Relaxed structures: amorphous Zr64Hf36 oxynitride with 34% N

A learned potential made each cell by melting and quenching, and DFT then relaxed it at 0 K.

A cell of the glass, with its volume free (Hf14N22O43Zr24), relaxed in r2SCAN+rVV10:
103
Lattice="11.0013 0 0 0 11.0013 0 0 0 11.0013" pbc="T T T"
Zr 10.565 2.241 0.033
O 9.65 0.457 0.232
O 0.235 8.569 0.167
O 8.473 9.15 0.156
O 7.037 1.932 0.316
O 3.226 4.369 0.755
O 5.965 4.364 0.765
Hf 10.52 6.442 0.782
O 1.692 6.614 0.777
O 4.229 1.763 0.908
O 1.359 2.181 1.054
N 6.039 10.602 1.083
N 6.085 7.548 1.153
Hf 2.186 8.677 1.166
Zr 7.966 3.698 1.295
O 8.663 5.598 1.365
Hf 9.936 9.769 1.43
Zr 4.678 5.934 1.494
O 3.413 10.393 1.636
O 9.841 2.918 1.878
Zr 1.632 4.169 1.995
Hf 5.875 1.418 2.123
N 0.885 10.125 2.14
O 3.67 7.743 2.306
O 9.748 7.792 2.278
Hf 2.048 0.824 2.431
O 0.145 5.432 2.535
Zr 5.308 9.186 2.496
Zr 7.586 6.904 2.609
O 8.832 10.82 2.809
N 7.419 2.531 2.997
O 6.165 5.504 3.048
O 3.458 5.283 3.147
O 2.09 2.86 3.457
Zr 9.34 1.852 3.587
N 0.202 1.016 3.653
O 4.892 2.611 3.702
O 1.367 8.243 3.712
N 6.801 8.396 3.798
N 5.84 0.122 3.867
Zr 10.847 6.849 4.043
Hf 4.873 4.489 4.407
Zr 2.969 7.079 4.37
Hf 7.807 10.094 4.447
N 2.406 0.215 4.538
O 8.931 6.197 4.479
O 4.305 8.916 4.518
Zr 0.571 10.149 4.451
O 9.617 9.145 4.815
N 1.428 5.729 4.874
Hf 6.476 2.013 5.005
Zr 1.105 2.22 5.11
N 10.13 3.089 5.231
Hf 4.237 10.835 5.229
O 4.862 6.378 5.283
N 8.209 0.999 5.405
O 6.781 4.063 5.451
Hf 8.792 4.56 5.825
Hf 5.666 8.116 5.979
O 0.004 7.664 6.101
O 0.13 0.595 6.362
N 4.328 4.082 6.424
O 2.736 7.573 6.362
N 7.247 9.379 6.39
N 5.288 1.206 6.526
Zr 8.936 7.867 6.476
O 7.244 6.578 6.583
O 2.32 1.954 6.826
Zr 1.156 6.158 6.842
Zr 9.362 1.553 7.046
O 4.539 9.658 6.953
O 9.888 5.741 7.062
Zr 5.684 5.36 7.294
N 8.601 3.438 7.618
Hf 4.035 2.507 7.678
Hf 6.421 10.785 7.659
O 5.118 7.274 8.034
O 9.334 8.75 8.131
Zr 1.336 0.7 8.173
Zr 2.955 8.597 8.171
O 1.004 4.611 8.276
N 1.285 9.699 8.291
N 8.007 0.8 8.568
N 1.752 7.069 8.798
O 6.031 4.269 8.918
Zr 10.076 4.663 8.938
O 10.875 1.828 8.955
O 3.051 0.842 9.211
Zr 7.429 2.724 9.207
O 3.351 3.818 9.192
Zr 10.949 8.262 9.174
O 5.348 1.828 9.298
N 5.977 9.963 9.489
N 10.02 6.459 9.815
Zr 2.182 5.392 9.978
Zr 5.406 7.949 10.148
N 8.964 3.481 10.381
N 3.576 8.956 10.415
O 4.249 6.244 10.462
Zr 4.677 3.327 10.64
Zr 4.358 10.945 10.612
Hf 7.583 10.806 10.662
O 0.52 4.437 10.985

A cell of the glass, with its volume free (Hf13N22O41Zr24), relaxed in r2SCAN+rVV10:
100
Lattice="10.9412 0 0 0 10.9412 0 0 0 10.9412" pbc="T T T"
Zr 4.95 4.248 0.112
O 2.792 7.858 0.077
Zr 8.096 3.374 0.381
N 5.391 8.248 0.431
O 10.335 10.088 0.506
Hf 1.192 8.991 0.651
O 4.996 10.862 0.782
O 7.665 10.418 0.893
Zr 2.049 5.931 1.12
Hf 6.794 6.789 1.194
O 0.765 1.942 1.292
O 6.668 4.618 1.547
O 7.422 2.034 1.683
Hf 2.553 3.043 1.752
N 3.78 4.749 1.828
N 0.417 7.355 1.814
Zr 8.965 9.058 1.902
Zr 4.088 8.732 1.957
N 0.959 4.511 2.138
O 9.171 3.988 2.157
N 2.179 9.678 2.284
Zr 6.406 0.401 2.437
O 8.482 7.051 2.448
O 2.955 7.127 2.722
O 5.678 7.385 2.829
Zr 10.222 5.852 2.858
Zr 10.691 2.76 2.974
N 3.315 1.875 3.15
O 5.018 9.957 3.272
Zr 7.161 3.388 3.374
O 10.355 9.359 3.442
N 7.799 10.034 3.455
Zr 2.338 0.267 3.821
O 0.413 0.918 3.799
Zr 1.318 8.168 3.791
N 6.032 1.8 3.918
Zr 3.989 5.742 4.007
O 8.954 2.027 4.115
N 5.602 4.442 4.437
Zr 6.287 8.754 4.371
N 0.027 3.925 4.639
N 10.739 6.771 4.634
Zr 9.585 10.909 4.556
Zr 4.35 2.633 4.84
O 8.241 4.589 4.797
O 2.809 9.281 4.765
O 2.915 4.307 5
O 2.417 6.819 5.21
N 5.112 7.049 5.334
Hf 6.751 5.762 5.618
O 7.778 7.671 5.578
N 2.877 0.996 5.783
Zr 1.103 5.285 5.811
O 0.396 9.584 5.841
Zr 9.445 3.263 5.853
Hf 9.95 8.039 6.163
N 5.488 9.665 6.167
O 10.444 1.349 6.33
Zr 3.674 8.208 6.285
N 8.757 10.106 6.285
O 5.348 2.107 6.742
Zr 1.311 0.066 7.023
Hf 4.399 0.307 7.101
O 0.493 7.003 7.172
O 10.263 4.44 7.282
Hf 7.177 9.025 7.281
O 8.211 2.404 7.513
N 6.971 5.111 7.492
O 2.883 9.847 7.53
Hf 9.107 0.588 7.706
O 1.835 4.803 7.76
N 8.911 7.772 8.006
Hf 6.386 3.258 8.07
O 3.286 7.257 8.1
O 3.093 1.442 8.455
O 4.638 3.969 8.715
N 6.108 8.046 8.707
N 10.728 10.827 8.706
Hf 1.521 6.648 8.815
Zr 2.774 3.432 8.946
O 7.898 10.27 8.862
Zr 7.596 6.426 9.023
O 5.2 10.903 9.057
Hf 10.432 4.034 9.221
O 0.879 2.55 9.322
Zr 9.577 8.956 9.579
O 0.47 8.137 9.732
Zr 4.555 7.184 9.78
O 8.76 4.901 9.998
O 6.525 2.944 10.107
O 0.624 5.35 10.157
O 3.181 5.423 10.206
Hf 3.727 0.68 10.314
O 9.524 2.333 10.284
N 6.028 5.878 10.364
Zr 6.448 9.723 10.392
Hf 0.2 0.989 10.496
O 1.947 10.793 10.603
N 3.476 2.618 10.886
N 8.176 7.992 10.859

A cell of the glass, with its volume free (Hf14N22O43Zr24), relaxed in r2SCAN+rVV10:
103
Lattice="10.8435 0 0 0 10.8435 0 0 0 10.8435" pbc="T T T"
Zr 10.094 9.786 0.017
Zr 6.061 6.305 0.126
O 2.917 3.658 0.167
Zr 3.065 7.66 0.435
Hf 6.705 2.661 0.686
O 10.579 0.896 0.849
Zr 1.416 2.137 0.844
Zr 7.065 9.461 0.95
Hf 4.146 0.304 1.188
O 1.892 6.023 1.206
O 0.283 3.748 1.257
O 6.072 4.467 1.274
O 0.786 8.525 1.347
N 4.415 6.354 1.428
O 7.344 0.967 1.612
O 8.698 3.023 1.599
N 4.935 2.193 1.844
Hf 4.037 4.165 1.816
O 3.472 9.218 1.753
O 8.942 9.795 1.792
Zr 0.025 6.57 1.929
O 2.244 0.638 2.236
O 8.903 5.719 2.224
Hf 9.19 0.984 2.498
O 5.522 10.551 2.642
N 6.492 8.14 2.671
O 2.293 3.148 2.785
Zr 1.783 9.432 2.94
Zr 4.631 7.024 3.337
Zr 9.416 4.011 3.378
O 0.38 5.277 3.471
O 0.099 10.549 3.53
Zr 6.098 1.618 3.572
O 3.851 5.101 3.582
Zr 7.93 6.914 3.597
O 9.952 7.773 3.578
N 10.315 2.227 3.921
N 2.515 7.793 3.93
Hf 1.455 1.597 3.975
N 7.66 2.953 4.045
N 8.103 0.193 4.263
O 6.221 5.958 4.27
Zr 6.317 9.611 4.331
Zr 2.064 4.73 4.438
Hf 9.497 9.471 4.592
O 5.083 2.939 4.841
O 8.735 5.353 5.021
N 2.38 0.252 5.206
O 5.38 0.424 5.168
O 4.956 8.304 5.217
N 7.79 8.353 5.221
Hf 6.63 4.19 5.344
O 2.272 2.95 5.399
Hf 8.734 1.749 5.825
O 3.127 5.883 5.944
Zr 2.863 7.917 5.94
O 0.578 4.763 5.974
Zr 3.974 1.591 6.164
O 10.261 9.612 6.4
Zr 10.116 6.178 6.493
Zr 6.443 7.609 6.78
N 10.571 1.773 6.899
N 7.616 3.156 6.859
O 0.965 7.424 6.871
Hf 1.211 0.234 7.009
O 6.163 5.519 7.022
O 2.594 9.442 7.409
N 8.26 0.532 7.471
Zr 1.008 3.374 7.451
O 4.714 3.369 7.461
O 8.45 7.257 7.564
O 4.35 7.552 7.597
N 2.414 1.704 7.705
Zr 4.037 5.412 7.762
O 4.723 0.494 8.009
N 6.534 9.228 8.022
Hf 8.786 9.394 7.997
O 10.072 5.237 8.171
Zr 6.707 3.867 8.535
N 2.512 4.326 8.54
Hf 1.237 8.477 8.696
Hf 4.443 9.32 8.767
Zr 6.695 0.578 8.851
Zr 9.818 1.348 8.883
N 0.272 10.595 8.923
Hf 3.637 2.536 9.175
O 5.193 5.253 9.443
N 10.162 8.319 9.352
O 2.106 6.828 9.536
N 0.272 3.022 9.617
Hf 8.966 6.68 9.584
N 5.729 2.386 9.714
O 8.221 2.485 9.794
O 2.717 9.272 9.942
N 8.376 10.449 9.945
O 7.749 5.004 9.997
O 4.85 7.862 10.225
Zr 1.435 5.005 10.267
O 2.964 1.189 10.603
O 5.477 10.412 10.575
Zr 9.55 3.888 10.778
N 10.37 5.848 10.809
N 7.65 7.717 10.81

A cell of the glass, with its volume free (Hf13N22O43Zr25), relaxed in r2SCAN+rVV10:
103
Lattice="11.0212 0 0 0 11.0212 0 0 0 11.0212" pbc="T T T"
Zr 10.376 9.208 0.118
Zr 9.52 4.256 0.525
N 9.017 0.223 0.568
N 3.374 0.691 0.7
Hf 7.146 1.921 0.67
O 6.497 8.941 0.822
O 6.087 0.202 1.053
N 0.725 10.443 1.201
O 3.575 6.358 1.397
O 6.581 6.555 1.395
O 7.725 3.787 1.548
O 5.303 2.616 1.614
O 9.054 8.45 1.563
N 3.72 9.154 1.604
Zr 10.56 1.095 1.727
Zr 5.944 4.662 1.811
Zr 2.097 7.758 1.83
O 10.063 5.606 1.904
Zr 7.806 10.169 2.015
O 10.399 3.118 2.165
Hf 2.475 10.749 2.399
Zr 5.429 7.945 2.538
O 7.656 1.284 2.632
O 1.408 6.186 2.9
Zr 5.368 0.864 3
Hf 9.125 6.981 3.037
O 2.258 3.792 3.074
Hf 0.238 4.517 3.346
N 6.147 9.897 3.464
O 0.727 0.73 3.564
N 5.213 5.507 3.551
O 1.761 9.172 3.603
N 3.513 0.859 3.73
O 3.753 7.615 3.774
Zr 3.19 5.494 3.888
N 7.313 7.424 3.909
N 8.987 10.453 3.857
O 10.441 8.054 4.017
O 6.128 1.985 4.524
O 9.96 5.618 4.472
Zr 10.94 10.014 4.529
Zr 2.47 2.361 4.564
Zr 8.025 1.188 4.717
O 0.625 3.256 4.957
Zr 7.445 9.187 5.119
Zr 6.144 6.313 5.268
O 9.299 2.515 5.449
O 3.622 3.903 5.365
Zr 2.725 8.238 5.427
N 1.843 6.347 5.571
N 7.031 4.61 5.702
Zr 10.845 6.965 5.891
O 0.857 8.902 6.066
O 7.322 10.978 6.17
O 10.342 0.012 6.319
O 1.927 1.171 6.272
Zr 5.512 3.103 6.262
O 4.331 6.732 6.261
O 9.135 8.436 6.292
Hf 0.018 1.92 6.422
O 6.248 8.27 6.396
Hf 8.587 3.993 6.745
N 4.818 1.192 6.99
O 3.443 9.292 7.039
O 9.985 5.524 7.077
Zr 3.103 5.243 7.213
N 7.181 2.564 7.479
Zr 3.217 0.331 7.628
O 1.625 3.985 7.567
Zr 9.757 9.578 7.848
N 4.826 4.275 7.915
Hf 6.499 0.678 8.062
O 10.98 7.636 8.113
Zr 5.017 8.044 8.1
N 10.433 2.472 8.212
O 8.149 4.811 8.552
O 8.444 10.945 8.611
N 3.059 6.784 8.703
O 6.64 6.982 8.719
O 5.545 9.964 8.908
Zr 9.609 6.198 8.999
Hf 6.437 3.857 9.096
Zr 1.67 8.258 9.117
N 2.606 1.712 9.211
Hf 1.111 3.296 9.335
N 0.076 10.274 9.363
Hf 9.67 1.224 9.648
O 2.917 9.901 9.575
O 8.956 8.266 9.674
N 5.876 1.871 9.896
O 10.794 4.856 9.982
O 4.904 7.766 10.325
O 8.467 2.751 10.357
Hf 1.674 0.34 10.463
O 2.65 4.17 10.481
Hf 3.833 5.867 10.496
Hf 7.125 7.423 10.601
Zr 4.045 2.495 10.712
N 5.367 4.578 10.787
O 8.503 5.901 10.774
N 0.239 1.914 10.894
N 1.017 7.852 11.008
Zr 4.719 9.977 10.988

A cell of the glass, with its volume free (Hf14N22O43Zr24), relaxed in r2SCAN+rVV10:
103
Lattice="10.9297 0 0 0 10.9297 0 0 0 10.9297" pbc="T T T"
Zr 0.277 3.426 0.235
O 9.246 3.097 0.449
Hf 4.586 7.299 0.548
Zr 10.848 9.194 0.627
N 6.053 5.604 0.728
Zr 8.187 4.806 0.786
Hf 7.529 9.688 0.87
O 6.449 2.946 0.973
O 7.98 0.839 1.069
O 5.557 10.656 1.102
Zr 4.508 4.09 1.311
N 2.513 0.217 1.441
O 10.66 0.174 1.45
O 8.216 6.885 1.562
O 1.399 2.787 1.728
N 3.459 5.856 1.665
Zr 1.493 6.62 1.705
N 10.921 5.117 1.847
Zr 6.247 1.303 2.336
N 10.804 7.992 2.413
Zr 3.695 9.829 2.439
O 5.278 8.041 2.545
O 4.629 2.516 2.801
Zr 6.578 6.336 2.838
Zr 9.147 0.551 2.88
Zr 1.243 0.934 2.9
N 8.014 4.753 2.907
N 2.448 8.21 2.919
N 7.721 9.988 2.897
Hf 9.569 6.535 3.171
Hf 0.826 3.965 3.426
O 10.317 2.414 3.518
O 5.178 0.044 3.707
O 7.683 1.884 3.688
O 2.141 2.501 4.102
O 5.142 5.572 4.138
O 7.768 7.381 4.092
N 10.651 10.723 4.076
O 1.861 5.579 4.23
Hf 0.65 8.823 4.195
N 2.537 10.68 4.193
Zr 3.49 7.035 4.281
Hf 8.676 3.542 4.414
Zr 6.472 9.304 4.493
Zr 3.872 1.567 4.558
O 10.294 4.874 4.577
N 10.151 7.462 5.095
O 4.396 8.688 5.234
O 1.952 7.787 5.508
O 4.864 2.893 5.733
O 7.446 10.458 5.735
Hf 10.531 0.645 5.981
N 7.561 4.563 5.95
Hf 5.511 4.714 5.97
Hf 0.674 6.206 6.006
O 6.526 7.826 6.056
O 9.625 2.525 6.26
Zr 8.383 6.966 6.259
Zr 2.641 10.147 6.263
O 4.187 0.573 6.42
O 0.533 9.674 6.356
N 1.385 1.148 6.643
O 4.054 6.093 6.564
O 9.671 5.636 7.222
N 1.328 4.665 7.287
Hf 5.024 7.761 7.403
Zr 8.441 3.531 7.627
O 9.635 0.1 7.748
O 3.264 8.826 7.741
Zr 7.605 10.665 7.714
N 8.694 8.407 7.846
Zr 4.745 1.898 7.927
Zr 0.951 2.684 7.906
O 5.075 4.074 7.942
N 7.196 1.817 7.954
N 0.806 7.328 8.071
Zr 10.592 9.167 8.141
O 5.811 9.574 8.159
O 2.958 2.815 8.274
N 6.613 6.551 8.326
Zr 3.022 4.867 8.485
O 10.154 3.558 8.843
Zr 10.81 5.717 8.946
O 3.572 0.28 8.999
N 3.995 6.635 9.433
Hf 2.375 8.104 9.405
Zr 5.81 5.138 9.537
O 7.482 3.945 9.61
Hf 7.953 7.589 9.559
N 0.956 9.765 9.719
O 5.393 1.508 9.887
O 1.018 1.912 9.929
O 7.281 10.736 9.867
O 1.398 4.743 9.99
Hf 5.143 10.286 9.983
O 9.115 6.009 10.109
Zr 7.355 1.914 10.275
Hf 2.134 0.33 10.367
O 4.09 4.02 10.364
O 6.316 8.392 10.7
N 9.131 8.973 10.684
O 1.02 7.359 10.857
N 3.604 9.052 10.915

A cell of the glass, with its volume free (Hf14N22O43Zr24), relaxed in r2SCAN+rVV10:
103
Lattice="10.9891 0 0 0 10.9891 0 0 0 10.9891" pbc="T T T"
Zr 6.987 10.475 0.115
O 1.423 6.51 0.546
O 10.667 9.212 0.502
N 10.238 0.985 0.746
Hf 8.885 7.934 0.847
O 6.829 8.17 0.805
N 5.122 10.271 0.904
O 6.975 1.377 1.121
Hf 10.698 5.464 1.091
O 4.42 2.154 1.202
Hf 1.245 2.49 1.242
Zr 9.083 2.65 1.169
N 4.345 7.076 1.25
O 2.33 10.186 1.234
O 5.838 4.287 1.454
N 8.669 5.855 1.518
O 2.472 4.144 1.664
O 8.213 10.006 1.73
Zr 2.663 6.422 2.148
Zr 5.378 8.474 2.239
N 10.698 3.578 2.275
Zr 10.159 10.392 2.283
Hf 5.393 0.793 2.411
Hf 4.248 3.768 2.617
O 1.655 1.242 2.703
N 9.808 8.155 2.749
Zr 7.294 5.093 2.811
O 8.077 3.18 2.992
O 0.603 6.08 3.017
O 2.511 8.132 3.297
Hf 2.56 10.305 3.254
N 6.418 7.101 3.553
N 4.729 10.068 3.551
O 9.746 0.923 3.732
O 4.191 2.069 3.687
O 3.544 5.457 3.733
N 0.583 9.961 3.772
O 6.562 1.054 4.097
Zr 8.405 7.71 4.124
Zr 0.57 7.976 4.119
O 5.64 4.213 4.197
Zr 10.623 4.562 4.165
Hf 8.303 1.93 4.634
N 8.716 5.631 4.552
Zr 0.742 1.291 4.707
O 7.88 9.612 4.721
O 1.269 3.332 4.874
Zr 5.04 6.324 5
N 2.493 0.322 5.189
Zr 5.93 9.887 5.232
Zr 5.169 2.371 5.448
O 9.567 3.313 5.457
O 9.94 8.163 5.506
O 0.506 5.792 5.763
O 4.9 8.207 5.851
O 7.076 3 6.138
O 1.533 8.376 6.155
N 0.041 0.362 6.433
O 5.434 0.529 6.371
Zr 2.122 4.456 6.353
Hf 8.248 4.789 6.409
O 6.407 5.729 6.371
Zr 9.374 10.117 6.389
O 8.304 0.907 6.505
O 3.588 5.932 6.527
Zr 1.802 10.31 6.761
N 4.04 3.262 6.92
Hf 10.83 7.249 7.201
O 7.252 9.487 7.179
O 8.97 6.325 7.686
Zr 3.252 7.737 7.768
Zr 5.19 4.798 7.941
N 3.537 9.848 7.903
N 1.536 3.645 8.03
Hf 7.997 2.15 8.066
O 9.387 3.763 8.089
N 9.981 9.013 8.055
Zr 5.384 10.653 8.253
O 7.075 4.131 8.356
N 1.433 6.999 8.415
Zr 7.959 8.269 8.618
O 4.68 6.599 8.686
O 9.626 1.248 8.929
Hf 3.178 2.597 8.905
Zr 0.075 2.828 9.156
O 6.771 1.157 9.343
O 4.229 0.912 9.497
N 6.079 9.178 9.471
O 1.224 10.006 9.524
N 4.541 3.829 9.676
Hf 8.689 5.125 9.664
O 7.184 6.591 9.7
O 3.233 8.316 10.041
Hf 10.384 10.66 10.019
O 8.601 9.511 10.149
N 1.644 1.884 10.231
Zr 0.909 7.869 10.165
N 9.991 6.794 10.363
Zr 5.304 7.494 10.386
Zr 3.132 10.352 10.467
O 7.804 3.498 10.693
N 10.363 3.946 10.707
Hf 5.857 2.839 10.878
